Relaxed crystal structures

Ag3Sb (Pm-3m), relaxed in r2SCAN:
{"group": "Pm-3m", "cell": {"a": 4.257}, "sites": [["Sb", "1a", 0, 0, 0], ["Ag", "3c", 0, 0.5, 0.5]]}

Ag3Sb (I4/mmm), relaxed in r2SCAN:
{"group": "I4/mmm", "cell": {"a": 4.27, "c": 8.552}, "sites": [["Sb", "2a", 0, 0, 0], ["Ag", "2b", 0, 0, 0.5], ["Ag", "4d", 0, 0.5, 0.25]]}

Ag3Sb (Pm-3n), relaxed in PBEsol:
{"group": "Pm-3n", "cell": {"a": 5.343}, "sites": [["Sb", "2a", 0, 0, 0], ["Ag", "6c", 0.25, 0, 0.5]]}

Ag3Sb (I4/mmm), relaxed in r2SCAN:
{"group": "I4/mmm", "cell": {"a": 4.262, "c": 17.046}, "sites": [["Sb", "4e", 0, 0, 0.1278], ["Ag", "4c", 0, 0.5, 0], ["Ag", "4d", 0, 0.5, 0.25], ["Ag", "4e", 0, 0, 0.3786]]}

Ag3Sb (Pmma), relaxed in r2SCAN:
{"group": "Pmma", "cell": {"a": 4.208, "b": 4.235, "c": 8.827}, "sites": [["Sb", "2e", 0.25, 0, 0.1515], ["Ag", "2f", 0.25, 0.5, 0.8554], ["Ag", "2e", 0.25, 0, 0.6128], ["Ag", "2f", 0.25, 0.5, 0.3875]]}

Ag3Sb (I-43m), relaxed in r2SCAN:
{"group": "I-43m", "cell": {"a": 8.58}, "sites": [["Sb", "8c", 0.1487, 0.1487, 0.1487], ["Ag", "24g", 0.3804, 0.3804, 0.1221]]}

Ag3Sb (Cmcm), relaxed in PBEsol:
{"group": "Cmcm", "cell": {"a": 4.149, "b": 17.758, "c": 4.169}, "sites": [["Sb", "4c", 0, 0.8245, 0.25], ["Ag", "4c", 0, 0.6665, 0.25], ["Ag", "4c", 0, 0.0557, 0.25], ["Ag", "4c", 0, 0.4448, 0.25]]}

Ag3Sb (Cmcm), relaxed in r2SCAN:
{"group": "Cmcm", "cell": {"a": 4.214, "b": 17.924, "c": 4.228}, "sites": [["Sb", "4c", 0, 0.8268, 0.25], ["Ag", "4c", 0, 0.6675, 0.25], ["Ag", "4c", 0, 0.0555, 0.25], ["Ag", "4c", 0, 0.4449, 0.25]]}

Ag3Sb (P4/mmm), relaxed in r2SCAN:
{"group": "P4/mmm", "cell": {"a": 4.163, "c": 13.975}, "sites": [["Sb", "1a", 0, 0, 0], ["Ag", "1c", 0.5, 0.5, 0], ["Ag", "2g", 0, 0, 0.2056], ["Sb", "2h", 0.5, 0.5, 0.2026], ["Ag", "4i", 0, 0.5, 0.3556], ["Ag", "1b", 0, 0, 0.5], ["Ag", "1d", 0.5, 0.5, 0.5]]}

Ag3Sb (P4/nmm), relaxed in r2SCAN:
{"group": "P4/nmm", "origin": 2, "cell": {"a": 4.291, "c": 17.476}, "sites": [["Ag", "2a", 0.75, 0.25, 0], ["Sb", "2c", 0.25, 0.25, 0.1164], ["Ag", "2c", 0.25, 0.25, 0.8865], ["Ag", "2c", 0.25, 0.25, 0.2781], ["Sb", "2c", 0.25, 0.25, 0.7233], ["Ag", "4f", 0.75, 0.25, 0.3906], ["Ag", "2c", 0.25, 0.25, 0.5001]]}

Ag3Sb (I4/mmm), relaxed in PBEsol:
{"group": "I4/mmm", "cell": {"a": 4.105, "c": 27.682}, "sites": [["Sb", "2a", 0, 0, 0], ["Ag", "2b", 0, 0, 0.5], ["Ag", "4e", 0, 0, 0.1034], ["Sb", "4e", 0, 0, 0.4], ["Ag", "8g", 0, 0.5, 0.1776], ["Ag", "4e", 0, 0, 0.2499]]}

Ag3Sb (I41/amd), relaxed in r2SCAN:
{"group": "I4_1/amd", "origin": 2, "cell": {"a": 4.23, "c": 35.764}, "sites": [["Sb", "8e", 0, 0.25, 0.0859], ["Ag", "8e", 0, 0.25, 0.5841], ["Ag", "8e", 0, 0.25, 0.9723], ["Ag", "8e", 0, 0.25, 0.4722]]}

Ag3Sb (Pmmn), relaxed in PBEsol:
{"group": "Pmmn", "origin": 2, "cell": {"a": 4.8, "b": 5.921, "c": 5.25}, "sites": [["Ag", "2a", 0.25, 0.25, 0.1765], ["Ag", "4e", 0.25, 0.0014, 0.6551], ["Sb", "2b", 0.25, 0.75, 0.1639]]}
